Relaxed structures: amorphous SiO2/HfO2 with an oxide layer of 75% Y and 25% Zr

Each slab has the added oxide between SiO2 below and HfO2 above. Learned potentials melted, quenched and relaxed it. DFT then relaxed only its middle, for up to 12 steps.

A slab (Hf24O109Si24Y6Zr2), relaxed in r2SCAN:
165
Lattice="10.5 0 0 0 10.5 0 0 0 30" pbc="T T F"
O 2.996 5.014 5.45
O 5.246 6.572 5.791
O 5.366 3.873 5.851
Si 4.455 5.193 6.153
O 0.257 4.085 6.415
O 7.318 8.254 6.386
Si 1.819 4.564 6.518
O 7.016 1.911 6.59
O 10.146 8.079 6.74
Si 5.887 7.631 6.876
O 3.101 0.407 6.971
O 2.465 3.141 7.039
Si 5.922 2.995 7.111
O 4.772 8.794 7.129
O 1.563 6.036 7.181
Si 8.675 8.676 7.223
O 8.685 10.321 7.272
Si 8.118 1.306 7.624
Si 0.922 7.451 7.62
O 2.119 8.527 7.558
Si 3.167 1.871 7.719
O 9.255 2.443 7.735
Si 3.418 9.474 7.704
O 4.248 5.209 7.811
O 4.739 2.2 7.867
Si 10.026 3.853 7.868
O 6.521 4.073 8.202
O 6.17 6.789 8.249
O 9.201 5.213 8.269
O 8.483 7.932 8.649
Si 5.619 5.339 8.721
O 7.323 1.287 9.039
O 0.644 3.569 9.022
O 0.328 7.123 9.114
O 2.486 1.594 9.175
Si 9.276 6.598 9.167
O 3.622 9.763 9.307
Si 2.777 0.412 10.244
O 5.474 5.226 10.278
O 9.23 0.282 10.452
Si 7.704 0.853 10.564
Si 0.896 3.553 10.641
O 1.326 10.308 10.633
O 8.728 6.367 10.69
O 6.689 10.178 11.13
O 0.398 2.167 11.241
O 2.415 3.857 11.161
Si 0.06 0.57 11.343
Y 4.896 9.073 11.329
O 3.811 0.55 11.429
O 0.044 4.731 11.374
O 7.513 2.019 11.662
Si 9.769 6.019 11.909
Zr 6.059 5.464 12.138
O 0.194 7.294 12.247
O 5.725 7.257 12.203
O 2.536 6.225 12.297
Si 2.833 4.645 12.532
O 4.425 4.549 12.815
O 10.349 0.204 12.864
O 2.479 8.744 12.946
Si 1.62 7.339 13.048
Y 6.33 0.943 13.127
O 8.838 5.604 13.171
O 4.855 9.652 13.482
O 1.968 4.051 13.8
Si 3.352 9.564 14.079
O 5.037 2.382 14.178
O 6.694 4.935 14.152
O 2.848 0.626 14.334
O 1.378 6.985 14.569
O 7.675 0.674 14.71
Si 8.195 5.394 14.66
Y 9.873 0.978 14.758
Si 3.931 1.598 15.067
O 3.901 5.654 15.317
Si 1.821 3.688 15.389
Zr 5.223 4.28 15.413
O 8.768 4.103 15.477
O 3.206 8.757 15.527
O 8.153 6.699 15.557
O 0.77 2.525 15.689
O 3.321 2.984 15.787
O 4.786 0.632 16.019
O 0.358 10.168 16.095
Hf 2.496 6.753 16.215
O 1.531 4.915 16.406
O 6.593 2.917 16.592
Y 6.922 0.443 16.747
Si 8.18 3.248 16.781
O 8.93 1.81 16.893
O 6.022 5.501 16.932
O 8.242 9.185 16.888
O 5.654 8.738 16.984
Hf 7.103 7.427 17.169
O 0.864 7.348 17.276
Hf 3.811 9.643 17.328
Hf 10.164 8.962 17.393
O 2.702 0.906 17.555
Y 0.692 1.739 17.916
O 8.62 4.078 18.117
O 3.683 6.679 18.127
Y 10.475 5.584 18.276
O 8.942 7.263 18.355
O 5.075 0.266 18.524
O 3.68 3.872 18.659
O 2.586 8.936 18.716
O 10.223 10.447 18.736
Hf 5.224 5.32 18.848
Hf 3.814 1.904 18.928
O 0.727 3.729 18.953
O 6.513 6.868 19.144
O 7.366 1.294 19.559
O 6.37 4.01 19.78
O 2.212 2.085 19.948
O 1.504 6.056 19.915
Hf 3.03 7.437 19.943
O 7.312 9.235 20.043
Hf 8.194 3.519 20.102
Hf 8.909 0.144 20.203
Hf 2.267 4.139 20.196
Hf 8.184 7.335 20.227
Hf 5.775 10.473 20.344
O 9.082 5.393 20.504
O 4.053 5.583 20.587
O 4.749 1.716 20.702
O 9.553 2.007 20.692
O 9.622 8.746 20.722
O 4.489 8.89 20.682
O 2.97 0.179 22.314
O 8.222 0.179 22.303
O 2.972 3.658 22.313
O 8.222 3.657 22.305
O 2.984 7.168 22.309
O 8.235 7.168 22.3
O 0.252 0.17 22.51
O 5.5 0.17 22.509
O 0.252 3.663 22.511
O 5.501 3.663 22.509
O 0.262 7.166 22.5
O 5.511 7.167 22.497
Hf 4.383 1.917 22.8
Hf 9.635 1.916 22.793
Hf 4.396 5.416 22.791
Hf 9.648 5.414 22.787
Hf 4.395 8.917 22.793
Hf 9.648 8.917 22.785
Hf 1.725 0.167 23.901
Hf 6.978 0.168 23.892
Hf 1.727 3.663 23.9
Hf 6.979 3.663 23.893
Hf 1.733 7.165 23.894
Hf 6.985 7.166 23.885
O 0.578 1.916 24.323
O 3.021 1.919 24.282
O 5.83 1.917 24.322
O 8.272 1.917 24.273
O 0.588 5.419 24.318
O 3.03 5.415 24.264
O 5.84 5.421 24.313
O 8.28 5.415 24.255
O 0.588 8.913 24.316
O 3.029 8.919 24.265
O 5.841 8.914 24.315
O 8.28 8.919 24.254

A slab (Hf24O109Si24Y6Zr2), relaxed in r2SCAN:
165
Lattice="10.5 0 0 0 10.5 0 0 0 30" pbc="T T F"
O 10.183 8.895 5.484
O 0.717 1.18 5.707
O 10.373 3.712 5.833
O 9.416 6.224 5.755
O 7.665 4.291 6.105
O 4.187 0.811 6.202
O 5.076 3.48 6.247
Si 0.645 10.102 6.179
Si 9.2 7.764 6.25
O 7.568 8.087 6.304
O 2.205 9.547 6.335
O 2.51 2.918 6.384
Si 9.216 4.729 6.409
Si 0.905 2.618 6.51
O 4.89 8.663 6.657
Si 3.995 2.358 6.776
O 5.842 6.102 6.814
Si 6.223 4.49 6.853
Si 3.746 9.859 6.875
Si 6.169 7.696 7.113
O 10.27 10.38 7.512
O 9.73 7.758 7.785
O 9.373 4.705 8.039
O 0.59 2.769 8.13
O 4.166 2.169 8.396
O 6.368 3.982 8.38
Si 9.988 9.17 8.526
O 3.679 10.112 8.496
O 6.127 0.39 8.677
O 6.428 7.874 8.736
Si 10.389 3.931 9.052
O 0.977 9.071 9.146
Si 4.596 0.791 9.159
O 3.859 4.985 9.191
O 8.571 9.499 9.203
O 1.1 4.891 9.501
Si 5.404 4.613 9.665
Si 7.271 10.283 9.82
O 2.445 7.085 9.89
Si 2.527 5.475 9.986
Si 6.75 7.49 10.23
O 9.582 3.274 10.298
O 5.982 6.016 10.377
Si 1.492 8.262 10.444
O 4.622 0.922 10.736
O 8.099 0.987 10.655
O 8.26 7.145 10.672
O 5.22 3.497 10.824
O 6.565 9.089 10.779
Si 9.257 1.984 11.278
O 0.224 7.639 11.267
O 2.593 5.05 11.549
O 2.34 9.217 11.452
O 0.273 1.431 11.715
Si 4.532 2.261 11.676
O 2.9 2.358 11.839
Si 9.219 7.614 11.894
Si 1.512 2.091 12.63
O 8.602 2.635 12.623
O 3.453 7.182 12.706
O 8.806 8.88 12.784
Si 2.97 8.729 12.861
O 5.394 2.05 12.993
Si 2.715 5.76 12.973
O 8.986 6.407 13.011
O 0.964 3.446 13.289
O 4.224 9.547 13.423
Y 9.671 4.424 13.456
O 1.246 6.133 13.696
O 1.904 1.174 13.944
O 3.575 4.925 14.039
O 1.821 8.714 14.029
Y 7.097 1.929 14.208
Y 8.434 7.834 14.645
Si 1.306 7.388 14.831
O 8.752 3.561 15.24
Hf 4.759 9.541 15.313
O 6.332 8.266 15.397
Si 2.349 1.464 15.47
O 10.383 7.653 15.486
O 5.972 0.514 15.559
O 6.096 3.225 15.599
O 3.2 2.827 15.826
O 2.519 6.9 15.804
O 3.341 0.311 16.037
Zr 3.217 5.002 15.963
O 7.628 6.254 16.111
O 8.645 0.976 16.362
O 1.078 1.377 16.477
Zr 9.83 2.451 16.655
Hf 7.154 4.423 16.732
Y 4.966 1.925 16.913
O 1.434 4.574 16.936
O 5.017 5.484 16.95
Hf 6.188 7.333 17.182
O 4.587 8.754 17.329
O 8.795 3.852 17.771
O 6.059 3.368 18.33
O 6.94 8.768 18.365
Y 8.408 10.425 18.352
O 10.11 1.478 18.593
O 6.921 5.786 18.609
Y 1.379 0.005 18.679
O 3.574 0.814 18.74
O 6.487 0.926 18.68
O 3.277 6.244 18.746
O 10.354 6.421 18.738
Hf 1.524 5.149 18.804
Hf 5.177 9.873 18.971
O 3.07 3.695 19.136
Hf 4.894 4.907 19.221
O 9.999 9.269 19.188
Hf 8.771 5.2 19.384
O 0.179 4.033 19.777
O 1.843 8.745 19.92
Hf 6.672 2.256 20.299
Hf 10.483 7.694 20.324
Hf 3.446 2.124 20.372
Hf 10.013 2.303 20.434
Hf 3.319 7.436 20.433
O 4.739 8.762 20.405
O 8.265 3.551 20.455
O 1.481 1.309 20.625
O 8.417 0.993 20.72
O 5.058 3.434 20.657
O 5.071 0.914 20.834
O 4.853 6.067 20.816
O 1.528 6.282 20.816
O 8.8 6.499 20.84
O 3.273 2.202 22.489
O 6.772 2.199 22.49
O 10.279 2.204 22.491
O 6.776 7.448 22.486
O 3.271 7.451 22.488
O 10.283 7.454 22.489
O 3.27 4.924 22.686
O 6.772 4.922 22.683
O 10.273 4.925 22.683
O 3.274 10.175 22.689
O 6.773 10.172 22.683
O 10.275 10.174 22.688
Hf 1.524 0.789 22.976
Hf 5.022 0.788 22.974
Hf 8.522 0.786 22.975
Hf 1.522 6.041 22.972
Hf 5.02 6.036 22.968
Hf 8.521 6.037 22.97
Hf 3.269 3.451 24.075
Hf 6.77 3.45 24.074
Hf 10.273 3.453 24.075
Hf 3.273 8.7 24.075
Hf 6.773 8.698 24.073
Hf 10.276 8.702 24.077
O 1.523 2.16 24.448
O 5.021 2.155 24.448
O 8.519 2.155 24.446
O 1.523 7.408 24.448
O 5.024 7.403 24.441
O 8.524 7.405 24.441
O 1.519 4.602 24.501
O 5.021 4.596 24.496
O 8.521 4.597 24.497
O 1.525 9.85 24.505
O 5.025 9.845 24.5
O 8.521 9.846 24.5

A slab (Hf24O109Si24Y6Zr2), relaxed in r2SCAN:
165
Lattice="10.5 0 0 0 10.5 0 0 0 29" pbc="T T F"
O 1.71 0.561 5.154
O 2.025 3.406 5.281
O 2.77 6.049 5.544
O 9.518 6.581 5.534
O 8.828 3.955 5.593
O 10.242 9.147 5.628
O 4.935 7.755 5.657
O 2.35 8.626 5.662
Si 1.447 2 5.875
O 10.325 1.927 5.998
Si 1.227 9.735 5.997
O 7.623 1.511 6.102
Si 3.375 7.465 6.112
O 7.717 8.217 6.208
Si 2.111 4.739 6.258
Si 9.323 7.994 6.316
Si 8.882 2.516 6.37
Si 9.522 5.212 6.376
Si 6.15 8.318 6.628
O 5.924 9.937 6.721
O 0.576 4.932 6.756
Si 6.875 0.625 7.269
O 2.175 1.933 7.332
O 3.033 4.495 7.553
O 1.116 10.161 7.587
O 8.635 5.38 7.744
O 3.365 7.484 7.737
O 9.944 7.774 7.822
O 8.842 2.826 7.967
O 5.944 7.46 8.008
O 8.086 10.448 8.114
O 5.98 1.523 8.261
Si 1.67 0.915 8.484
Si 8.258 4.146 8.719
Si 4.543 7.228 8.827
O 6.67 3.954 8.942
Si 3.486 4.426 9.069
O 2.845 0.284 9.416
Si 5.83 2.667 9.375
O 4.282 3.07 9.367
O 4.363 5.732 9.425
O 0.815 1.872 9.512
Si 9.905 7.717 9.482
O 6.284 9.848 9.719
Si 7.906 9.921 9.665
O 8.475 8.393 9.809
O 2.155 4.233 9.958
O 4.323 8.218 10.08
O 8.69 4.178 10.248
O 10.111 6.231 10.189
O 0.52 8.559 10.333
Si 1.502 2.908 10.598
Si 5.321 9.242 10.821
O 8.431 0.34 10.852
O 6.244 2.321 10.876
Si 2.944 0.413 11.023
Si 9.754 4.951 11.13
O 2.517 1.937 11.432
O 0.318 3.664 11.46
O 4.442 10.457 11.512
O 6.262 8.456 11.846
Si 0.809 8.906 11.921
O 2.071 9.908 11.881
Si 6.71 2.454 12.415
O 9.395 5.215 12.675
O 10.142 9.701 12.653
O 8.303 2.594 12.759
O 1.281 7.631 12.812
Zr 8.567 0.388 12.912
O 2.325 4.092 13.048
O 6.428 0.989 13.066
O 6.011 3.728 13.154
Si 6.557 8.193 13.414
Hf 0.588 4.109 13.663
O 6.951 6.704 13.769
O 7.731 9.217 13.891
Y 7.675 4.806 14.143
O 3.317 6.368 14.051
Y 4.649 0.258 14.213
Si 1.796 6.942 14.197
O 5.173 8.601 14.152
Y 4.104 4.299 14.255
O 3.904 2.21 14.637
O 0.728 5.809 14.611
O 9.029 0.894 14.858
O 0.662 2.623 15.004
O 2.476 0.064 15.261
O 2.086 7.889 15.497
Y 4.351 7.345 15.705
O 5.532 5.288 15.828
O 5.916 0.085 15.915
O 8.851 4.044 15.918
Hf 2.48 1.958 15.974
Y 8.201 9.686 16.079
O 2.671 4.053 16.208
Hf 9.592 2.148 16.269
O 10.237 9.047 16.588
Zr 1.587 9.439 16.754
O 0.753 1.14 17.236
O 8.08 1.119 17.322
O 3.865 8.9 17.331
O 3.74 1.175 17.393
O 6.9 8.871 17.582
O 7.51 6.312 17.696
O 3.86 6.389 17.672
Hf 5.315 10.208 17.736
O 0.381 5.816 17.764
Hf 8.999 4.948 17.93
Hf 5.721 5.132 17.869
Hf 2.335 4.916 17.97
O 9.589 3.021 18.323
O 7.145 3.796 18.442
O 4.212 4.064 18.515
O 1.778 8.508 18.721
O 1.761 3.286 18.954
Hf 7.677 1.945 19.078
Hf 3.705 7.7 19.217
Hf 7.212 7.733 19.227
O 5.84 1.075 19.334
Hf 0.518 1.726 19.254
Y 3.768 2.181 19.27
Hf 0.234 7.293 19.283
O 9.113 8.367 19.301
O 5.362 8.831 19.507
O 5.673 6.238 19.634
O 2.208 6.153 19.744
O 2.13 0.715 19.785
O 9.225 0.87 19.799
O 9.221 5.769 19.762
O 0.403 2 21.385
O 3.91 1.996 21.391
O 7.41 2.003 21.396
O 0.409 7.246 21.381
O 3.918 7.245 21.386
O 7.425 7.251 21.39
O 0.414 4.718 21.583
O 3.915 4.717 21.587
O 7.414 4.724 21.593
O 0.411 9.973 21.575
O 3.917 9.969 21.578
O 7.415 9.973 21.585
Hf 2.163 0.585 21.864
Hf 5.665 0.588 21.877
Hf 9.163 0.592 21.87
Hf 2.164 5.831 21.868
Hf 5.665 5.836 21.875
Hf 9.167 5.839 21.872
Hf 0.41 3.248 22.974
Hf 3.91 3.246 22.979
Hf 7.412 3.253 22.983
Hf 0.415 8.5 22.965
Hf 3.916 8.499 22.969
Hf 7.42 8.501 22.975
O 2.155 1.951 23.339
O 9.163 1.958 23.348
O 2.164 7.203 23.334
O 5.67 7.204 23.345
O 9.174 7.207 23.347
O 5.658 1.954 23.352
O 2.162 4.394 23.402
O 5.659 4.397 23.407
O 9.164 4.402 23.404
O 2.166 9.645 23.389
O 5.665 9.645 23.399
O 9.168 9.651 23.397

A slab (Hf24O109Si24Y6Zr2), relaxed in r2SCAN:
165
Lattice="10.5 0 0 0 10.5 0 0 0 29" pbc="T T F"
O 8.546 9.016 5.016
O 9.991 1.163 5.213
O 8.214 6.169 5.246
O 1.482 3.083 5.642
O 9.409 3.753 5.659
O 6.736 4.058 5.842
Si 7.879 7.685 5.78
Si 9.007 10.452 5.768
O 2.165 5.665 5.925
O 6.249 7.796 5.935
O 7.59 0.715 5.985
Si 10.462 2.546 6.003
Si 8.198 4.75 6.089
O 3.49 7.952 6.229
O 4.088 3.887 6.263
Si 2.477 4.132 6.41
O 5.176 10.099 6.451
Si 4.969 8.501 6.673
Si 2.273 7.023 6.824
Si 5.566 3.624 6.891
O 0.841 7.789 6.873
Si 6.334 0.602 7.003
O 9.816 9.944 7.093
O 5.664 2.043 7.203
O 8.616 7.689 7.218
O 10.492 2.224 7.585
Si 10.016 8.405 7.594
O 8.33 4.993 7.706
O 2.137 4.033 7.995
O 5.89 4.426 8.29
O 2.608 6.528 8.348
O 4.992 8.235 8.262
O 6.987 0.029 8.368
Si 7.31 4.896 8.97
Si 10.386 1.734 9.11
O 10.143 8.095 9.13
Si 2.45 5.144 9.151
O 2.617 9.17 9.234
O 0.724 0.383 9.39
O 8.826 1.499 9.407
Si 4.133 8.631 9.596
O 7.024 6.394 9.666
Si 7.726 0.395 9.776
O 3.736 4.63 10.003
O 0.452 2.809 10.14
O 1.24 5.245 10.242
O 4.844 9.96 10.227
Si 1.659 9.937 10.29
O 8.025 4.418 10.4
O 8.452 9.592 10.478
O 4.303 2.126 10.631
Si 9.603 8.446 10.593
O 4.049 7.482 10.685
O 6.675 1.096 10.807
Si 7.838 5.987 11.039
Si 5.064 0.763 11.111
O 0.596 8.894 11.147
Si 3.834 3.561 11.228
Si 0.934 3.932 11.162
O 9.079 7.057 11.276
O 2.376 10.445 11.613
O 2.333 3.477 11.877
O 10.361 4.227 12.312
O 4.806 4.103 12.409
O 7.094 6.08 12.443
O 8.92 1.864 12.461
Y 4.963 6.927 12.486
O 5.033 0.726 12.718
O 6.371 8.476 12.997
Y 6.684 2.591 13.103
Zr 1.619 9.079 13.129
Si 9.492 3.183 13.223
O 9.701 8.888 13.253
O 3.669 8.792 13.533
Zr 8.233 7.632 13.83
O 8.224 3.876 13.866
Y 9.22 0.333 14.08
Hf 5.708 9.895 14.178
O 7.116 0.811 14.289
O 10.473 2.41 14.315
O 1.26 10.478 14.441
O 4.19 6.367 14.461
Y 3.884 4.241 14.643
O 1.558 7.701 14.577
O 5.608 2.962 14.976
O 8.938 6.451 15.12
O 1.885 3.985 15.233
O 7.503 9.01 15.205
Hf 3.297 7.86 15.42
Si 0.772 2.955 15.667
O 4.583 9.495 15.866
Si 1.05 0.055 16.083
O 9.947 10.331 16.2
O 1.404 1.619 16.391
O 10.068 3.569 16.555
O 4.74 4.751 16.605
Hf 5.981 3.055 16.932
O 2.091 9.528 16.86
Y 9.453 5.828 17.067
O 7.579 1.758 17.215
Y 7.94 9.911 17.202
O 4.757 1.59 17.308
O 3.276 7.17 17.431
O 7.647 4.496 17.709
Hf 4.092 10.364 17.745
O 8.783 7.937 17.761
Hf 9.042 2.748 18.203
O 2.411 4.412 18.284
Hf 4.096 5.378 18.332
O 5.949 9.532 18.269
O 10.004 1.129 18.66
O 0.526 6.772 18.829
O 2.647 0.641 18.919
O 10.017 4.414 18.892
O 5.394 3.903 18.956
Hf 2.188 7.979 18.984
O 5.72 6.558 19.32
Hf 7.066 4.746 19.624
Hf 9.506 8.043 19.577
O 3.879 9.011 19.581
O 0.729 9.273 19.724
Hf 1.023 0.93 19.849
Hf 1.211 4.695 19.755
Hf 5.881 8.411 19.9
O 8.047 3.017 20.033
O 7.993 9.367 20.04
O 2.82 6.319 20.064
O 8.335 6.378 20.135
O 1.539 2.806 20.321
O 4.545 1.027 21.725
O 9.798 1.029 21.733
O 4.544 4.531 21.726
O 9.794 4.532 21.733
O 4.546 8.029 21.725
O 9.797 8.028 21.732
O 2.018 1.034 21.924
O 7.27 1.036 21.924
O 2.016 4.533 21.922
O 7.269 4.535 21.925
O 2.019 8.033 21.923
O 7.27 8.035 21.926
Hf 3.132 2.785 22.209
Hf 8.384 2.785 22.216
Hf 3.133 6.283 22.21
Hf 8.385 6.284 22.218
Hf 3.134 9.783 22.21
Hf 8.385 9.785 22.217
Hf 0.55 1.033 23.317
Hf 5.797 1.033 23.31
Hf 0.55 4.533 23.316
Hf 5.797 4.533 23.311
Hf 0.549 8.033 23.316
Hf 5.797 8.033 23.311
O 1.695 2.784 23.737
O 4.502 2.782 23.68
O 6.943 2.784 23.738
O 9.754 2.785 23.689
O 1.697 6.282 23.736
O 4.504 6.285 23.681
O 6.944 6.283 23.738
O 9.755 6.285 23.692
O 1.696 9.784 23.736
O 4.504 9.781 23.683
O 6.944 9.786 23.738
O 9.756 9.781 23.69

A slab (Hf24O109Si24Y6Zr2), relaxed in r2SCAN:
165
Lattice="10.5 0 0 0 10.5 0 0 0 29" pbc="T T F"
O 1.194 2.421 5.042
O 9.444 0.815 5.402
O 1.853 4.984 5.425
O 3.773 2.955 5.467
O 1.628 7.661 5.52
O 3.962 6.274 5.746
O 5.391 8.342 5.676
O 7.312 9.922 5.701
O 5.031 0.62 5.816
Si 2.246 3.444 5.76
O 1.341 10.381 5.821
Si 0.433 1.247 5.864
O 9.752 8.802 5.99
Si 2.404 6.354 6.115
O 6.418 5.698 6.247
Si 0.856 8.887 6.258
Si 5.823 9.786 6.29
Si 8.786 10.09 6.253
Si 4.861 2.137 6.374
O 6.269 3.005 6.386
Si 5.295 6.881 6.39
Si 6.443 4.4 7.239
O 0.125 1.775 7.367
O 2.088 3.343 7.359
O 2.34 6.485 7.744
O 4.353 1.982 7.926
O 1.108 8.76 7.856
O 5.719 9.681 7.918
O 8.699 10.322 7.869
O 5.27 7.155 7.991
O 5.158 4.375 8.235
Si 0.986 2.712 8.347
O 7.704 4.504 8.27
Si 1.553 7.498 8.757
Si 5.941 8.342 8.847
Si 4.902 3.019 9.02
O 0.121 3.906 8.995
O 7.55 8.347 9.137
Si 8.362 9.762 9.347
O 6.419 2.611 9.524
O 0.43 6.565 9.491
O 1.685 1.932 9.551
Si 7.566 4.141 9.89
O 2.598 7.994 9.88
O 7.451 0.32 10.145
Si 10.429 5.111 10.089
O 3.915 3.366 10.23
O 9.732 9.498 10.202
O 5.282 8.367 10.338
O 8.805 5.178 10.39
O 6.312 4.914 10.63
O 2.829 0.001 10.688
Si 1.921 1.32 10.997
Si 6.936 1.599 11.021
O 8.057 2.94 11.022
Si 2.577 8.994 11.112
O 5.289 1.534 11.426
O 0.441 4.685 11.549
O 0.506 0.882 11.621
Si 4.23 2.713 11.678
Si 10.347 9.886 11.659
Si 5.214 7.943 11.902
O 1.167 8.875 11.932
O 2.768 2.157 12.123
Si 5.829 5.085 12.151
O 4.844 6.374 12.16
O 3.666 8.575 12.298
O 7.344 1.17 12.568
O 4.884 3.827 12.679
Y 9.171 4.173 12.686
O 6.376 8.35 12.881
O 9.355 9.793 12.859
O 7.117 5.264 13.112
Zr 8.277 0.582 14.12
O 9.267 2.449 14.069
O 1.496 6.327 14.067
Zr 2.498 8.008 14.109
Y 7.712 7.225 14.235
O 9.516 5.703 14.538
O 8.59 8.997 15.028
O 1.447 9.404 14.973
Si 0.477 5.877 15.246
O 3.814 7.463 15.342
O 6.821 0.95 15.556
Y 10.064 2.727 16.022
O 0.918 4.483 15.985
Hf 10.242 9.208 16.043
O 9.659 0.601 16.055
Y 5.197 2.389 16.118
O 6.836 7.069 16.168
O 6.47 4.072 16.298
Y 4.951 5.857 16.292
O 0.587 7.163 16.339
O 3.635 4.046 16.453
Y 7.638 0.409 17.575
O 3.654 1.609 17.722
O 8.79 2.586 17.734
O 8.864 8.875 17.689
Hf 2.209 3.981 17.845
O 1.023 2.243 17.908
O 8.634 5.628 17.942
O 0.817 9.387 17.913
O 6.184 2.174 18.076
Hf 7.403 7.423 18.088
Hf 1.835 7.458 18.097
O 6.256 9.166 18.088
Hf 7.323 3.999 18.21
O 6.071 5.729 18.242
O 3.495 6.28 18.177
O 1.025 5.584 18.334
Hf 2.249 0.373 18.531
O 3.25 8.999 18.461
O 8.914 0.467 19.434
O 3.543 3.843 19.387
Hf 4.776 2.099 19.548
Hf 9.991 2.28 19.533
Hf 9.888 9.206 19.539
Hf 9.889 5.593 19.576
Hf 4.942 9.332 19.582
Hf 4.717 5.549 19.657
O 8.73 3.915 19.849
O 8.773 7.45 19.772
O 0.917 7.599 19.913
O 0.854 0.492 20.025
O 3.547 0.498 20.007
O 6.015 3.926 20.011
O 5.725 7.453 20.038
O 6.061 0.477 20.065
O 0.759 3.858 20.065
O 4.867 2.206 21.696
O 10.117 2.207 21.694
O 4.865 5.709 21.695
O 10.116 5.709 21.693
O 4.865 9.207 21.693
O 10.116 9.209 21.693
O 2.145 2.2 21.89
O 7.394 2.201 21.891
O 2.144 5.699 21.89
O 7.395 5.699 21.892
O 2.144 9.2 21.89
O 7.394 9.2 21.89
Hf 6.281 0.45 22.178
Hf 1.031 0.45 22.179
Hf 1.032 3.95 22.178
Hf 6.282 3.952 22.18
Hf 1.032 7.45 22.176
Hf 6.282 7.45 22.178
Hf 3.617 2.199 23.28
Hf 8.868 2.201 23.28
Hf 3.616 5.699 23.279
Hf 8.868 5.7 23.278
Hf 3.617 9.199 23.278
Hf 8.867 9.2 23.279
O 10.163 3.955 23.649
O 10.163 7.455 23.649
O 2.472 0.449 23.704
O 4.913 0.452 23.651
O 7.722 0.45 23.703
O 10.163 0.455 23.652
O 2.471 3.949 23.705
O 4.912 3.954 23.651
O 7.722 3.95 23.707
O 2.472 7.449 23.703
O 4.912 7.455 23.651
O 7.723 7.45 23.704

A slab (Hf24O109Si24Y6Zr2), relaxed in r2SCAN:
165
Lattice="10.5 0 0 0 10.5 0 0 0 29" pbc="T T F"
O 4.05 3.231 5.144
O 6.595 4.036 5.217
O 1.349 4.02 5.397
O 7.47 6.649 5.407
O 6.12 1.372 5.554
O 3.249 5.728 5.627
O 5.039 7.69 5.562
Si 5.555 2.891 5.729
O 9.084 4.483 5.816
O 6.96 9.418 5.764
Si 2.902 4.169 5.877
Si 7.578 5.099 5.981
Si 6.583 7.89 6.044
O 8.576 0.774 6.236
Si 0.034 3.964 6.381
Si 3.808 7.034 6.391
Si 7.029 0.372 6.49
O 2.605 8.134 6.501
O 0.534 10.145 6.733
O 0.008 2.388 6.769
Si 9.966 0.881 7.046
O 5.448 2.96 7.336
Si 1.488 8.949 7.387
O 2.979 3.756 7.468
O 6.995 5.216 7.517
O 0.316 5.029 7.573
O 6.71 7.757 7.668
O 4.504 6.445 7.765
O 0.514 7.755 7.943
O 6.599 0.377 8.114
Si 6.077 6.374 8.235
Si 4.164 3.02 8.292
O 2.411 9.719 8.473
O 9.461 0.794 8.575
Si 0.559 6.25 8.584
O 3.743 1.508 8.701
Si 2.539 0.618 9.312
O 1.237 1.563 9.316
O 9.707 6.041 9.479
Si 6.963 10.083 9.488
O 4.494 3.859 9.613
O 1.774 5.983 9.623
O 9.796 3.254 9.681
Si 10.174 1.651 9.806
O 6.135 6.299 9.823
O 8.214 9.397 10.065
Si 9.519 4.686 10.365
O 5.761 10.176 10.54
O 2.878 0.297 10.838
O 7.995 4.75 10.834
O 9.816 1.038 11.204
Si 4.258 3.898 11.202
Si 1.666 5.646 11.227
Si 6.698 5.644 11.203
O 2.834 4.574 11.56
O 0.18 4.934 11.562
O 5.539 4.661 11.814
O 4.263 2.414 11.854
O 1.835 6.996 12.062
Si 3.39 1.035 12.164
Si 5.966 10.23 12.212
O 7.11 6.754 12.252
Y 9.175 9.775 12.257
O 7.005 0.944 12.469
O 0.875 9.525 12.579
O 4.479 10.494 12.779
O 6.792 9.008 12.863
O 9.979 7.46 13.144
Si 1.016 7.988 13.087
O 2.283 1.493 13.219
O 8.145 3.712 13.225
Si 6.552 7.479 13.74
Zr 6.83 2.514 13.793
Y 9.218 5.446 13.764
O 4.942 7.311 13.876
O 9.46 10.268 14.443
O 2.705 5.295 14.497
O 7.317 6.132 14.52
O 1.836 8.16 14.488
Y 1.177 0.103 14.62
Y 2.902 3.206 14.705
O 5.195 3.259 14.807
O 5.697 0.275 15.241
Hf 3.493 6.926 15.216
O 7.023 8.318 15.207
O 7.887 1.895 15.306
Zr 7.694 10.262 15.574
O 3.137 0.963 15.742
O 0.937 2.21 15.717
O 9.971 4.804 15.698
Si 4.399 10.492 16.152
O 3.848 8.927 16.322
O 4.973 5.929 16.395
Hf 7.09 6.625 16.528
Y 9.297 2.808 16.783
Hf 5.481 3.8 16.767
O 3.421 3.485 17.009
O 7.341 4.7 17.049
O 2.142 6.512 16.985
Hf 0.252 5.864 17.204
O 9.089 7.081 17.173
O 7.917 10.391 17.42
Hf 1.875 2.012 17.494
O 4.703 0.291 17.741
O 6.503 2.482 17.831
O 1.098 4.08 17.89
O 1.996 0.057 17.976
O 10.452 1.449 18.085
O 6.755 7.615 18.176
Hf 3.324 5.37 18.34
Hf 3.51 9.19 18.529
O 9.152 3.787 18.786
O 5.165 4.605 18.777
O 4.037 7.201 18.81
Y 6.605 0.398 19.084
O 10.347 6.055 19.218
Hf 8.901 7.576 19.239
O 10.076 9.12 19.215
Hf 7.182 3.899 19.251
Hf 0.692 0.156 19.603
Hf 0.443 4.077 19.839
O 5.057 9.343 19.766
O 1.591 2.253 19.856
Hf 5.779 7.515 19.888
O 2.253 5.259 19.971
O 7.466 5.886 20.016
O 7.46 2.147 20.12
O 7.53 8.905 20.091
O 2.224 9.314 20.054
O 9.165 7.413 21.649
O 3.92 0.417 21.661
O 9.169 0.418 21.654
O 3.918 3.913 21.661
O 9.167 3.914 21.656
O 3.915 7.411 21.655
O 1.384 7.414 21.844
O 6.635 7.413 21.844
O 1.39 0.416 21.855
O 6.637 0.412 21.851
O 1.388 3.914 21.855
O 6.637 3.912 21.854
Hf 2.504 2.166 22.145
Hf 7.753 2.163 22.138
Hf 2.501 5.666 22.139
Hf 7.751 5.663 22.133
Hf 2.501 9.163 22.137
Hf 7.751 9.163 22.131
Hf 5.166 0.41 23.246
Hf 10.415 0.413 23.242
Hf 5.165 3.912 23.247
Hf 10.412 3.914 23.244
Hf 5.165 7.411 23.239
Hf 10.412 7.413 23.236
O 3.867 2.166 23.625
O 9.116 2.166 23.616
O 3.866 5.666 23.616
O 9.114 5.669 23.612
O 3.868 9.162 23.611
O 9.117 9.164 23.606
O 1.058 2.164 23.669
O 6.31 2.16 23.665
O 1.057 5.666 23.663
O 6.309 5.664 23.661
O 1.059 9.161 23.661
O 6.311 9.159 23.661
